Relaxed structures from a DFT study of these cases:
- Si3H8 adsorbed on dried amorphous SiO2, with strained, exposed Si and 1.4 free OH per nm²
- the reaction Si3H8 → SiH(SiH3)2* + H* (opening one of the surface's Si-O bonds) on dried amorphous SiO2, with strained, exposed Si and 1.4 free OH per nm²
- the reaction Si3H8 → SiH2(SiH3)* + SiH3* (opening one of the surface's Si-O bonds) on dried amorphous SiO2, with strained, exposed Si and 1.4 free OH per nm²

They can include metastable forms and reference structures, such as a clean host or a free molecule. Learned potentials proposed many of the starting structures, and made any amorphous part.

A slab (H16O58Si32), relaxed in r2SCAN+rVV10 with the first 34 atoms held:
106
Lattice="12.0481 0 0 -0.1842 12.0409 0 0 0 30" pbc="T T F"
H 6.495 8.504 6
H 1.397 2.37 6.221
H 5.891 4.253 6.189
H 11.44 11.547 6.236
O 0.269 11.59 6.618
O 0.771 2.226 6.933
O 8.161 3.645 7.092
H 10.634 4.226 7.212
Si 6.606 3.958 7.436
Si 6.571 8.685 7.449
Si 0.771 0.764 7.654
O 7.192 10.182 7.744
H 2.94 4.14 7.884
Si 9.444 3.98 8.027
O 5.941 2.668 8.148
O 7.549 7.546 8.092
O 5.076 8.57 8.086
O 2.237 0.405 8.21
O 6.488 5.182 8.481
O 9.145 0.083 8.704
O 11.695 0.874 8.784
O 9.067 5.368 8.81
O 3.884 10.753 8.875
O 9.703 2.679 8.951
Si 7.654 6.183 8.968
Si 7.948 10.878 9
Si 3.326 0.06 9.346
Si 10.2 1.178 9.301
Si 4.285 9.267 9.312
O 8.806 9.659 9.647
O 2.968 8.441 9.835
O 6.863 11.426 10.101
O 5.329 9.28 10.562
O 2.308 11.819 10.685
Si 2.979 4.295 9.354
O 3.072 5.888 9.518
Si 5.341 2.506 9.635
O 4.485 1.142 9.653
O 4.333 3.697 10.007
O 1.745 3.645 10.206
O 7.399 6.402 10.553
Si 2.864 7.04 10.602
O 6.591 2.65 10.65
O 10.467 1.08 10.87
O 1.406 6.788 11.271
Si 9.113 9.529 11.277
O 9.174 3.249 11.541
O 4.094 7.12 11.667
O 10.529 10.171 11.728
Si 7.072 11.624 11.681
Si 7.738 2.52 11.757
Si 1.378 3.321 11.765
O 9.019 7.998 11.783
O 8.115 0.941 11.855
Si 10.46 2.301 11.923
O 11.819 3.156 11.888
Si 7.74 7.014 12.012
Si 5.05 8.419 11.955
O 7.96 10.343 12.084
Si 2.033 0.292 12.162
O 2.109 1.933 12.222
O 6.455 7.872 12.513
O 0.315 11.917 12.501
O 5.793 11.922 12.642
O 1.8 4.626 12.679
Si 1.213 6.165 12.76
O 4.308 9.385 13.009
Si 11.337 10.765 13.013
O 8.073 5.898 13.142
O 7.228 2.973 13.196
O 10.208 1.603 13.339
O 2.827 11.634 13.253
O 11.753 6.095 13.355
O 0.217 9.559 13.571
O 1.942 7.317 13.673
Si 3.609 10.431 14.024
O 10.259 11.338 14.145
Si 9.33 0.525 14.229
Si 6.26 0.071 14.275
H 4.633 4.014 14.32
O 7.696 11.719 14.313
Si 1.198 8.579 14.418
H 1.109 2.561 14.82
Si 7.529 2.643 14.758
Si 8.256 5.692 14.754
O 2.469 9.557 14.871
O 4.853 11.168 14.864
O 6.247 1.57 14.983
Si 11.41 6.336 14.95
O 9.805 6.107 15.105
O 8.816 1.746 15.253
O 7.827 4.17 15.29
O 0.096 7.767 15.365
Si 3.801 4.218 15.537
H 3.145 5.548 15.457
O 7.278 6.731 15.509
H 2.842 1.198 15.797
Si 2.2 2.538 15.829
O 0.104 5.238 15.893
H 11.694 4.404 16.023
H 6.782 6.414 16.269
H 1.578 2.719 17.167
H 6.049 3.043 17.521
Si 5.117 4.199 17.477
H 5.938 5.436 17.625
H 4.234 4.134 18.669

A slab (H16O58Si32), relaxed in r2SCAN+rVV10 with the first 34 atoms held:
106
Lattice="12.0481 0 0 -0.1842 12.0409 0 0 0 30" pbc="T T F"
H 6.495 8.504 6
H 1.397 2.37 6.221
H 5.891 4.253 6.189
H 11.44 11.547 6.236
O 0.269 11.59 6.618
O 0.771 2.226 6.933
O 8.161 3.645 7.092
H 10.634 4.226 7.212
Si 6.606 3.958 7.436
Si 6.571 8.685 7.449
Si 0.771 0.764 7.654
O 7.192 10.182 7.744
H 2.94 4.14 7.884
Si 9.444 3.98 8.027
O 5.941 2.668 8.148
O 7.549 7.546 8.092
O 5.076 8.57 8.086
O 2.237 0.405 8.21
O 6.488 5.182 8.481
O 9.145 0.083 8.704
O 11.695 0.874 8.784
O 9.067 5.368 8.81
O 3.884 10.753 8.875
O 9.703 2.679 8.951
Si 7.654 6.183 8.968
Si 7.948 10.878 9
Si 3.326 0.06 9.346
Si 10.2 1.178 9.301
Si 4.285 9.267 9.312
O 8.806 9.659 9.647
O 2.968 8.441 9.835
O 6.863 11.426 10.101
O 5.329 9.28 10.562
O 2.308 11.819 10.685
Si 2.98 4.296 9.355
O 3.074 5.888 9.52
Si 5.341 2.505 9.635
O 4.485 1.141 9.651
O 4.335 3.697 10.007
O 1.745 3.647 10.207
O 7.389 6.409 10.549
O 6.595 2.642 10.647
Si 2.865 7.04 10.604
O 10.463 1.079 10.87
O 1.408 6.791 11.275
Si 9.114 9.531 11.276
O 9.172 3.246 11.542
O 4.1 7.121 11.666
O 10.529 10.171 11.727
Si 7.07 11.623 11.682
Si 7.735 2.52 11.761
Si 1.378 3.323 11.766
O 9.017 7.999 11.782
O 8.113 0.939 11.868
Si 10.46 2.3 11.924
O 11.818 3.156 11.884
Si 7.74 7.012 12.007
Si 5.051 8.42 11.956
O 7.958 10.34 12.085
Si 2.033 0.294 12.162
O 2.109 1.934 12.218
O 6.459 7.876 12.525
O 0.315 11.919 12.5
O 5.789 11.916 12.64
O 1.796 4.628 12.679
Si 1.211 6.166 12.764
O 4.314 9.381 13.016
Si 11.335 10.768 13.013
O 8.074 5.892 13.128
O 7.216 2.981 13.192
O 2.828 11.632 13.249
O 10.211 1.602 13.34
O 11.749 6.1 13.357
O 0.215 9.563 13.572
O 1.939 7.319 13.677
Si 3.607 10.432 14.026
O 10.249 11.336 14.139
Si 9.322 0.528 14.226
Si 6.255 0.074 14.274
O 7.689 11.711 14.32
H 4.655 4.035 14.372
Si 1.195 8.581 14.421
Si 8.25 5.693 14.748
H 1.157 2.599 14.814
Si 7.516 2.654 14.756
O 2.467 9.56 14.871
O 4.855 11.162 14.864
O 6.24 1.572 14.973
Si 11.402 6.346 14.952
O 9.789 6.15 15.098
O 8.803 1.751 15.241
O 7.836 4.179 15.275
H 7.269 7.586 15.425
O 0.088 7.776 15.366
Si 3.861 4.219 15.618
H 3.203 5.551 15.563
O 7.219 6.638 15.562
H 2.849 1.205 15.802
Si 2.23 2.557 15.845
O 0.083 5.248 15.899
H 11.693 4.402 16.017
H 1.57 2.714 17.17
H 6.189 3.003 17.436
Si 5.204 4.113 17.539
H 5.934 5.377 17.795
H 4.326 3.818 18.702

A slab (H16O58Si32), relaxed in r2SCAN+rVV10 with the first 34 atoms held:
106
Lattice="12.0481 0 0 -0.1842 12.0409 0 0 0 30" pbc="T T F"
H 6.495 8.504 6
H 1.397 2.37 6.221
H 5.891 4.253 6.189
H 11.44 11.547 6.236
O 0.269 11.59 6.618
O 0.771 2.226 6.933
O 8.161 3.645 7.092
H 10.634 4.226 7.212
Si 6.606 3.958 7.436
Si 6.571 8.685 7.449
Si 0.771 0.764 7.654
O 7.192 10.182 7.744
H 2.94 4.14 7.884
Si 9.444 3.98 8.027
O 5.941 2.668 8.148
O 7.549 7.546 8.092
O 5.076 8.57 8.086
O 2.237 0.405 8.21
O 6.488 5.182 8.481
O 9.145 0.083 8.704
O 11.695 0.874 8.784
O 9.067 5.368 8.81
O 3.884 10.753 8.875
O 9.703 2.679 8.951
Si 7.654 6.183 8.968
Si 7.948 10.878 9
Si 3.326 0.06 9.346
Si 10.2 1.178 9.301
Si 4.285 9.267 9.312
O 8.806 9.659 9.647
O 2.968 8.441 9.835
O 6.863 11.426 10.101
O 5.329 9.28 10.562
O 2.308 11.819 10.685
Si 2.974 4.3 9.355
O 3.069 5.892 9.526
Si 5.338 2.51 9.636
O 4.485 1.143 9.654
O 4.326 3.698 10.004
O 1.737 3.656 10.208
O 7.403 6.401 10.556
Si 2.86 7.044 10.611
O 6.581 2.668 10.659
O 10.477 1.085 10.867
O 1.407 6.791 11.289
Si 9.111 9.53 11.278
O 9.171 3.258 11.534
O 4.091 7.131 11.676
O 10.528 10.171 11.728
Si 7.077 11.632 11.679
O 8.121 0.948 11.819
Si 7.738 2.524 11.754
Si 1.369 3.332 11.766
O 9.018 8 11.787
Si 10.456 2.308 11.915
O 11.809 3.174 11.884
Si 7.744 7.01 12.019
Si 5.053 8.425 11.957
O 7.957 10.345 12.084
Si 2.031 0.299 12.158
O 2.09 1.939 12.217
O 6.454 7.864 12.519
O 0.314 11.924 12.491
O 1.803 4.627 12.69
O 5.807 11.945 12.651
Si 1.225 6.169 12.782
O 4.326 9.404 13.011
Si 11.346 10.765 13.006
O 7.247 2.954 13.207
O 8.077 5.898 13.154
O 10.197 1.593 13.319
O 2.83 11.652 13.255
O 11.776 6.095 13.403
O 0.247 9.567 13.544
O 1.959 7.327 13.685
Si 3.625 10.454 14.023
O 10.278 11.33 14.148
Si 9.356 0.519 14.24
Si 6.283 0.089 14.284
O 7.716 11.727 14.307
H 3.733 2.318 14.383
Si 1.219 8.601 14.416
H 0.222 2.79 14.636
Si 7.581 2.641 14.767
Si 8.282 5.705 14.773
O 2.488 9.578 14.871
O 4.865 11.194 14.865
O 6.302 1.576 15.019
Si 11.423 6.381 14.988
O 9.815 6.164 15.119
O 8.865 1.74 15.271
O 7.878 4.17 15.283
H 3.232 5.744 15.363
O 0.111 7.818 15.372
H 0.685 0.614 15.555
O 7.343 6.724 15.603
Si 0.917 2.073 15.732
Si 3.198 2.561 15.744
H 6.474 6.41 15.867
O 0.1 5.322 15.985
H 11.662 4.52 16.191
Si 3.678 4.759 16.377
H 5.162 4.893 16.503
H 3.855 1.635 16.704
H 0.271 2.482 17.011
H 3.088 5.093 17.696

A slab (H16O58Si32), relaxed in r2SCAN+rVV10 with the first 34 atoms held:
106
Lattice="12.0481 0 0 -0.1842 12.0409 0 0 0 30" pbc="T T F"
H 6.495 8.504 6
H 1.397 2.37 6.221
H 5.891 4.253 6.189
H 11.44 11.547 6.236
O 0.269 11.59 6.618
O 0.771 2.226 6.933
O 8.161 3.645 7.092
H 10.634 4.226 7.212
Si 6.606 3.958 7.436
Si 6.571 8.685 7.449
Si 0.771 0.764 7.654
O 7.192 10.182 7.744
H 2.94 4.14 7.884
Si 9.444 3.98 8.027
O 5.941 2.668 8.148
O 7.549 7.546 8.092
O 5.076 8.57 8.086
O 2.237 0.405 8.21
O 6.488 5.182 8.481
O 9.145 0.083 8.704
O 11.695 0.874 8.784
O 9.067 5.368 8.81
O 3.884 10.753 8.875
O 9.703 2.679 8.951
Si 7.654 6.183 8.968
Si 7.948 10.878 9
Si 3.326 0.06 9.346
Si 10.2 1.178 9.301
Si 4.285 9.267 9.312
O 8.806 9.659 9.647
O 2.968 8.441 9.835
O 6.863 11.426 10.101
O 5.329 9.28 10.562
O 2.308 11.819 10.685
Si 2.981 4.292 9.355
O 3.07 5.885 9.52
Si 5.34 2.504 9.633
O 4.483 1.142 9.652
O 4.337 3.698 10.007
O 1.75 3.634 10.206
O 6.598 2.637 10.639
O 7.394 6.4 10.553
Si 2.865 7.039 10.602
O 10.459 1.077 10.871
O 1.407 6.794 11.271
Si 9.108 9.525 11.277
O 9.169 3.245 11.543
O 4.098 7.12 11.665
O 10.524 10.159 11.733
Si 7.068 11.623 11.683
Si 7.733 2.519 11.757
Si 1.373 3.319 11.765
O 9.014 7.994 11.784
O 8.113 0.939 11.871
Si 10.458 2.3 11.922
O 11.812 3.16 11.875
Si 7.738 7.007 12.013
Si 5.05 8.418 11.954
O 7.953 10.338 12.085
Si 2.027 0.288 12.161
O 2.088 1.928 12.234
O 6.456 7.871 12.521
O 0.31 11.9 12.485
O 5.784 11.922 12.638
O 1.789 4.624 12.676
Si 1.21 6.162 12.757
O 4.313 9.383 13.012
Si 11.331 10.758 13.015
O 8.066 5.898 13.149
O 7.202 2.987 13.181
O 2.822 11.627 13.25
O 10.22 1.602 13.34
O 11.745 6.103 13.343
O 0.203 9.556 13.594
O 1.94 7.309 13.676
Si 3.606 10.429 14.023
O 10.241 11.338 14.138
Si 9.317 0.537 14.222
Si 6.248 0.083 14.272
O 7.683 11.723 14.311
Si 1.198 8.57 14.423
Si 7.506 2.661 14.744
Si 8.254 5.694 14.768
Si 11.414 6.323 14.944
O 2.469 9.551 14.87
O 4.849 11.169 14.863
O 6.233 1.583 14.974
O 9.806 6.119 15.106
H 1.057 0.052 15.219
O 8.796 1.764 15.229
O 7.811 4.181 15.276
O 0.098 7.754 15.371
O 7.265 6.655 15.611
H 7.444 7.598 15.607
H 9.5 9.072 15.818
O 0.112 5.219 15.867
H 11.726 4.37 15.98
H 11.417 1.355 16.337
Si 0.504 0.414 16.546
H 8.625 11.001 16.964
Si 9.517 9.817 17.103
H 1.558 1.129 17.309
H 0.61 9.499 17.672
Si 11.638 10.578 17.739
H 8.959 8.939 18.165
H 11.517 11.01 19.159

A slab (H16O58Si32), relaxed in r2SCAN+rVV10 with the first 34 atoms held:
106
Lattice="12.0481 0 0 -0.1842 12.0409 0 0 0 30" pbc="T T F"
H 6.495 8.504 6
H 1.397 2.37 6.221
H 5.891 4.253 6.189
H 11.44 11.547 6.236
O 0.269 11.59 6.618
O 0.771 2.226 6.933
O 8.161 3.645 7.092
H 10.634 4.226 7.212
Si 6.606 3.958 7.436
Si 6.571 8.685 7.449
Si 0.771 0.764 7.654
O 7.192 10.182 7.744
H 2.94 4.14 7.884
Si 9.444 3.98 8.027
O 5.941 2.668 8.148
O 7.549 7.546 8.092
O 5.076 8.57 8.086
O 2.237 0.405 8.21
O 6.488 5.182 8.481
O 9.145 0.083 8.704
O 11.695 0.874 8.784
O 9.067 5.368 8.81
O 3.884 10.753 8.875
O 9.703 2.679 8.951
Si 7.654 6.183 8.968
Si 7.948 10.878 9
Si 3.326 0.06 9.346
Si 10.2 1.178 9.301
Si 4.285 9.267 9.312
O 8.806 9.659 9.647
O 2.968 8.441 9.835
O 6.863 11.426 10.101
O 5.329 9.28 10.562
O 2.308 11.819 10.685
Si 2.974 4.296 9.356
O 3.056 5.888 9.532
Si 5.339 2.509 9.636
O 4.484 1.144 9.653
O 4.332 3.701 10.003
O 1.743 3.638 10.205
O 7.392 6.408 10.55
Si 2.859 7.045 10.614
O 6.587 2.657 10.655
O 10.468 1.079 10.868
O 1.407 6.805 11.299
Si 9.116 9.532 11.277
O 9.17 3.25 11.541
O 4.098 7.126 11.671
O 10.53 10.173 11.731
Si 7.075 11.627 11.68
O 8.116 0.943 11.842
Si 7.734 2.521 11.76
Si 1.371 3.323 11.765
O 9.02 8 11.782
Si 10.456 2.3 11.92
O 11.812 3.16 11.878
Si 7.744 7.012 12.007
Si 5.055 8.422 11.957
O 7.96 10.342 12.084
Si 2.038 0.295 12.163
O 2.102 1.935 12.227
O 6.462 7.874 12.525
O 0.322 11.918 12.5
O 1.795 4.627 12.676
O 5.803 11.926 12.65
Si 1.219 6.167 12.786
O 4.329 9.388 13.022
Si 11.348 10.763 13.013
O 8.078 5.894 13.131
O 7.229 2.961 13.204
O 2.845 11.639 13.244
O 10.203 1.591 13.329
O 11.765 6.094 13.398
O 0.237 9.556 13.553
O 1.955 7.311 13.704
Si 3.621 10.441 14.027
Si 9.346 0.519 14.239
H 4.141 3.315 14.239
O 10.275 11.331 14.153
Si 6.276 0.077 14.283
O 7.71 11.711 14.318
Si 1.211 8.589 14.425
H 0.44 2.671 14.618
Si 7.557 2.647 14.766
Si 8.257 5.699 14.752
O 2.478 9.572 14.871
O 4.867 11.173 14.869
O 6.279 1.567 15.002
Si 11.399 6.375 14.982
O 9.782 6.196 15.104
O 8.838 1.739 15.262
O 7.887 4.172 15.269
H 7.24 7.562 15.448
O 0.096 7.805 15.375
H 1.784 0.896 15.518
Si 3.413 3.629 15.496
H 3.077 5.075 15.511
Si 1.465 2.344 15.643
O 7.203 6.612 15.571
O 0.039 5.293 15.975
H 11.583 4.503 16.181
H 0.831 2.545 16.976
H 6.093 3.464 17.288
Si 4.665 3.062 17.391
H 4.604 1.595 17.617
H 4.076 3.747 18.571

A slab (H16O58Si32), relaxed in r2SCAN+rVV10 with the first 34 atoms held:
106
Lattice="12.0481 0 0 -0.1842 12.0409 0 0 0 30" pbc="T T F"
H 6.495 8.504 6
H 1.397 2.37 6.221
H 5.891 4.253 6.189
H 11.44 11.547 6.236
O 0.269 11.59 6.618
O 0.771 2.226 6.933
O 8.161 3.645 7.092
H 10.634 4.226 7.212
Si 6.606 3.958 7.436
Si 6.571 8.685 7.449
Si 0.771 0.764 7.654
O 7.192 10.182 7.744
H 2.94 4.14 7.884
Si 9.444 3.98 8.027
O 5.941 2.668 8.148
O 7.549 7.546 8.092
O 5.076 8.57 8.086
O 2.237 0.405 8.21
O 6.488 5.182 8.481
O 9.145 0.083 8.704
O 11.695 0.874 8.784
O 9.067 5.368 8.81
O 3.884 10.753 8.875
O 9.703 2.679 8.951
Si 7.654 6.183 8.968
Si 7.948 10.878 9
Si 3.326 0.06 9.346
Si 10.2 1.178 9.301
Si 4.285 9.267 9.312
O 8.806 9.659 9.647
O 2.968 8.441 9.835
O 6.863 11.426 10.101
O 5.329 9.28 10.562
O 2.308 11.819 10.685
Si 2.975 4.294 9.356
O 3.062 5.886 9.527
Si 5.341 2.507 9.636
O 4.485 1.142 9.652
O 4.332 3.698 10.005
O 1.741 3.641 10.207
O 7.388 6.409 10.55
Si 2.86 7.043 10.608
O 6.591 2.65 10.652
O 10.466 1.077 10.869
O 1.403 6.808 11.281
Si 9.114 9.529 11.275
O 9.172 3.244 11.548
O 4.097 7.122 11.668
O 10.529 10.172 11.719
Si 7.072 11.622 11.681
Si 7.734 2.517 11.763
Si 1.372 3.324 11.768
O 9.016 7.998 11.783
O 8.115 0.938 11.854
Si 10.458 2.294 11.927
O 11.814 3.153 11.891
Si 7.74 7.011 12.008
Si 5.049 8.421 11.956
O 7.958 10.337 12.082
Si 2.036 0.298 12.163
O 2.107 1.938 12.227
O 6.455 7.871 12.531
O 0.318 11.921 12.498
O 5.795 11.916 12.645
O 1.786 4.636 12.674
Si 1.201 6.172 12.765
O 4.309 9.388 13.008
Si 11.345 10.76 13.002
O 8.071 5.894 13.133
O 7.223 2.963 13.202
O 10.21 1.585 13.338
O 2.836 11.644 13.252
O 11.739 6.114 13.356
O 0.235 9.553 13.537
O 1.941 7.305 13.693
Si 3.61 10.438 14.024
H 4.619 4.351 14.118
O 10.266 11.319 14.141
Si 9.337 0.506 14.231
Si 6.269 0.064 14.279
O 7.702 11.694 14.313
Si 1.2 8.585 14.418
Si 7.547 2.634 14.762
Si 8.26 5.678 14.751
O 2.463 9.572 14.865
O 4.863 11.157 14.866
O 6.268 1.556 14.99
H 1.367 2.933 14.973
Si 11.395 6.371 14.951
O 9.785 6.174 15.101
O 8.825 1.719 15.256
O 7.916 4.149 15.271
H 7.061 7.488 15.323
H 4.499 7.531 15.396
O 0.072 7.806 15.357
Si 4.22 4.361 15.554
O 7.193 6.572 15.578
H 3.048 1.435 15.799
Si 2.501 2.812 15.925
O 0.091 5.289 15.903
H 11.743 4.419 15.987
H 5.375 3.833 16.333
Si 3.908 6.55 16.339
H 2.478 6.891 16.538
H 1.959 2.97 17.301
H 4.595 6.674 17.649

A slab (H16O58Si32), relaxed in r2SCAN+rVV10 with the first 34 atoms held:
106
Lattice="12.0481 0 0 -0.1842 12.0409 0 0 0 30" pbc="T T F"
H 6.495 8.504 6
H 1.397 2.37 6.221
H 5.891 4.253 6.189
H 11.44 11.547 6.236
O 0.269 11.59 6.618
O 0.771 2.226 6.933
O 8.161 3.645 7.092
H 10.634 4.226 7.212
Si 6.606 3.958 7.436
Si 6.571 8.685 7.449
Si 0.771 0.764 7.654
O 7.192 10.182 7.744
H 2.94 4.14 7.884
Si 9.444 3.98 8.027
O 5.941 2.668 8.148
O 7.549 7.546 8.092
O 5.076 8.57 8.086
O 2.237 0.405 8.21
O 6.488 5.182 8.481
O 9.145 0.083 8.704
O 11.695 0.874 8.784
O 9.067 5.368 8.81
O 3.884 10.753 8.875
O 9.703 2.679 8.951
Si 7.654 6.183 8.968
Si 7.948 10.878 9.001
Si 3.326 0.06 9.347
Si 10.2 1.178 9.301
Si 4.285 9.267 9.312
O 8.806 9.659 9.647
O 2.968 8.441 9.835
O 6.863 11.426 10.101
O 5.329 9.28 10.562
O 2.308 11.819 10.685
Si 2.928 4.258 9.377
Si 5.336 2.513 9.622
O 3.013 5.853 9.562
O 4.498 1.133 9.66
O 4.296 3.669 10.02
O 1.689 3.567 10.218
O 6.677 2.712 10.499
O 7.386 6.433 10.538
Si 2.864 7.039 10.625
O 10.348 0.996 10.886
Si 9.169 9.57 11.265
O 1.446 6.777 11.363
O 10.664 10.042 11.641
Si 7.669 2.638 11.748
O 4.12 7.127 11.661
Si 7.082 11.669 11.688
Si 1.332 3.199 11.783
O 9.205 3.182 11.779
O 9.015 8.049 11.769
Si 5.061 8.431 11.948
O 7.946 1.063 11.963
O 11.802 2.888 12.021
Si 7.744 7.072 11.974
Si 10.398 2.081 12.08
O 8.117 10.497 12.103
Si 2.076 0.249 12.17
O 2.155 1.874 12.248
O 0.378 11.802 12.438
O 6.475 7.924 12.511
O 5.769 11.839 12.642
O 1.748 4.501 12.678
Si 1.236 6.044 12.8
Si 11.67 10.427 12.844
O 6.888 3.335 12.958
O 4.364 9.386 13.03
O 8.076 5.964 13.088
O 0.723 9.243 13.053
O 11.743 6.038 13.322
O 2.836 11.587 13.275
O 10.158 1.234 13.459
O 2.061 7.019 13.828
Si 3.638 10.406 14.042
Si 6.124 0.211 14.247
Si 1.359 8.421 14.313
O 10.909 10.653 14.262
Si 7.091 3.047 14.533
O 7.543 11.964 14.518
Si 9.061 0.898 14.637
O 5.971 1.801 14.736
Si 8.158 5.908 14.712
Si 11.359 6.367 14.889
O 2.573 9.424 14.861
O 4.802 11.243 14.895
H 1.484 1.435 15.012
O 8.49 2.378 14.98
O 9.75 6.118 15.075
O 7.297 4.551 15.169
O 0.044 7.843 15.173
H 6.5 7.179 15.49
O 7.458 7.161 15.457
H 9.777 0.374 15.788
Si 11.481 10.979 15.797
O 0.069 5.365 15.915
H 0.665 10.181 16.013
Si 0.491 1.111 16.069
H 11.525 2.203 16.088
H 11.72 4.506 16.077
H 8.657 9.878 16.652
H 1.195 1.121 17.38
Si 9.898 10.259 17.371
H 10.417 9.097 18.136
H 9.593 11.361 18.32

A slab (H8O58Si29), relaxed in r2SCAN+rVV10 with the first 34 atoms held:
95
Lattice="12.0481 0 0 -0.1842 12.0409 0 0 0 30" pbc="T T F"
H 6.495 8.504 6
H 1.397 2.37 6.221
H 5.891 4.253 6.189
H 11.44 11.547 6.235
O 0.269 11.591 6.618
O 0.771 2.226 6.933
O 8.161 3.645 7.092
H 10.633 4.226 7.212
Si 6.606 3.958 7.436
Si 6.571 8.685 7.449
Si 0.771 0.764 7.654
O 7.192 10.182 7.744
H 2.94 4.14 7.884
Si 9.444 3.98 8.027
O 5.941 2.668 8.148
O 7.549 7.546 8.092
O 5.076 8.57 8.086
O 2.237 0.405 8.21
O 6.488 5.182 8.481
O 9.145 0.083 8.704
O 11.695 0.874 8.784
O 9.067 5.368 8.81
O 3.884 10.753 8.875
O 9.703 2.679 8.951
Si 7.654 6.183 8.968
Si 7.948 10.878 9.001
Si 3.326 0.06 9.346
Si 10.2 1.178 9.301
Si 4.285 9.267 9.312
O 8.806 9.659 9.647
O 2.968 8.441 9.835
O 6.863 11.426 10.101
O 5.329 9.28 10.562
O 2.308 11.819 10.685
Si 2.979 4.293 9.356
O 3.064 5.886 9.526
Si 5.342 2.506 9.634
O 4.484 1.143 9.652
O 4.337 3.699 10.005
O 1.748 3.639 10.209
O 6.595 2.642 10.645
O 7.39 6.404 10.551
Si 2.863 7.042 10.607
O 10.462 1.074 10.869
O 1.408 6.806 11.284
Si 9.111 9.526 11.276
O 9.171 3.242 11.545
O 4.099 7.122 11.666
O 10.527 10.164 11.725
Si 7.07 11.622 11.682
Si 7.734 2.517 11.76
Si 1.37 3.32 11.767
O 9.016 7.995 11.783
O 8.113 0.937 11.864
Si 10.458 2.294 11.924
O 11.811 3.156 11.876
Si 7.741 7.005 12.011
Si 5.053 8.419 11.955
O 7.956 10.337 12.084
Si 2.03 0.292 12.163
O 2.093 1.931 12.231
O 6.458 7.871 12.526
O 0.316 11.906 12.499
O 5.792 11.919 12.645
O 1.782 4.628 12.679
Si 1.205 6.166 12.764
O 4.317 9.384 13.013
Si 11.336 10.756 13.01
O 8.071 5.892 13.14
O 7.214 2.976 13.191
O 10.218 1.581 13.333
O 2.828 11.635 13.254
O 11.742 6.119 13.354
O 0.221 9.546 13.558
O 1.946 7.296 13.7
Si 3.612 10.435 14.023
O 10.255 11.319 14.142
Si 9.331 0.517 14.227
Si 6.262 0.077 14.279
O 7.694 11.704 14.32
Si 1.202 8.578 14.418
Si 7.535 2.648 14.752
Si 8.257 5.686 14.761
O 2.472 9.557 14.867
O 4.857 11.166 14.866
O 6.255 1.573 14.984
Si 11.399 6.348 14.951
O 9.793 6.16 15.098
O 8.815 1.74 15.237
O 7.844 4.169 15.278
H 7.247 7.568 15.427
O 0.1 7.782 15.379
O 7.226 6.623 15.585
O -0.002 5.181 15.872
H 0.837 5.362 16.298

A slab (H16O58Si32), relaxed in r2SCAN+rVV10 with the first 34 atoms held:
106
Lattice="12.0481 0 0 -0.1842 12.0409 0 0 0 30" pbc="T T F"
H 6.495 8.504 6
H 1.397 2.37 6.221
H 5.891 4.253 6.189
H 11.44 11.547 6.235
O 0.269 11.591 6.618
O 0.771 2.226 6.933
O 8.161 3.645 7.092
H 10.633 4.226 7.212
Si 6.606 3.958 7.436
Si 6.571 8.685 7.449
Si 0.771 0.764 7.654
O 7.192 10.182 7.744
H 2.94 4.14 7.884
Si 9.444 3.98 8.027
O 5.941 2.668 8.148
O 7.549 7.546 8.092
O 5.076 8.57 8.086
O 2.237 0.405 8.21
O 6.488 5.182 8.481
O 9.145 0.083 8.704
O 11.695 0.874 8.784
O 9.067 5.368 8.81
O 3.884 10.753 8.875
O 9.703 2.679 8.951
Si 7.654 6.183 8.968
Si 7.948 10.878 9.001
Si 3.326 0.06 9.346
Si 10.2 1.178 9.301
Si 4.285 9.267 9.312
O 8.806 9.659 9.647
O 2.968 8.441 9.835
O 6.863 11.426 10.101
O 5.329 9.28 10.562
O 2.308 11.819 10.685
Si 2.976 4.293 9.356
O 3.062 5.886 9.528
Si 5.341 2.507 9.636
O 4.485 1.142 9.652
O 4.333 3.698 10.005
O 1.742 3.64 10.207
O 7.386 6.41 10.549
Si 2.859 7.043 10.608
O 6.592 2.648 10.652
O 10.465 1.076 10.869
O 1.401 6.808 11.281
Si 9.115 9.529 11.275
O 9.171 3.243 11.548
O 4.096 7.122 11.668
O 10.529 10.172 11.719
Si 7.071 11.621 11.681
Si 7.734 2.517 11.763
Si 1.373 3.323 11.768
O 9.016 7.997 11.782
O 8.114 0.937 11.857
Si 10.457 2.293 11.926
O 11.814 3.152 11.89
Si 7.74 7.01 12.007
Si 5.049 8.42 11.956
O 7.957 10.336 12.082
Si 2.037 0.298 12.163
O 2.107 1.939 12.229
O 6.455 7.871 12.532
O 0.318 11.921 12.497
O 5.795 11.915 12.646
O 1.783 4.637 12.673
Si 1.198 6.172 12.764
O 4.309 9.387 13.009
Si 11.345 10.761 13.002
O 8.072 5.891 13.129
O 7.222 2.964 13.202
O 10.21 1.585 13.338
O 2.836 11.643 13.252
O 11.736 6.115 13.356
O 0.235 9.554 13.537
O 1.939 7.306 13.693
Si 3.61 10.437 14.024
H 4.616 4.354 14.097
O 10.266 11.319 14.14
Si 9.336 0.506 14.231
Si 6.268 0.063 14.279
O 7.702 11.693 14.313
Si 1.199 8.586 14.418
Si 8.257 5.678 14.747
Si 7.546 2.634 14.762
O 2.462 9.571 14.865
O 4.863 11.155 14.866
O 6.267 1.556 14.988
H 1.353 2.935 14.971
Si 11.392 6.372 14.951
O 9.782 6.173 15.101
O 8.824 1.719 15.255
O 7.914 4.15 15.271
H 7.025 7.477 15.275
H 4.494 7.528 15.378
O 0.071 7.807 15.357
Si 4.215 4.359 15.533
O 7.188 6.577 15.566
H 3.047 1.434 15.766
Si 2.499 2.809 15.908
O 0.089 5.291 15.904
H 11.742 4.419 15.986
H 5.368 3.827 16.311
Si 3.91 6.546 16.326
H 2.481 6.888 16.537
H 1.977 2.959 17.292
H 4.608 6.666 17.63
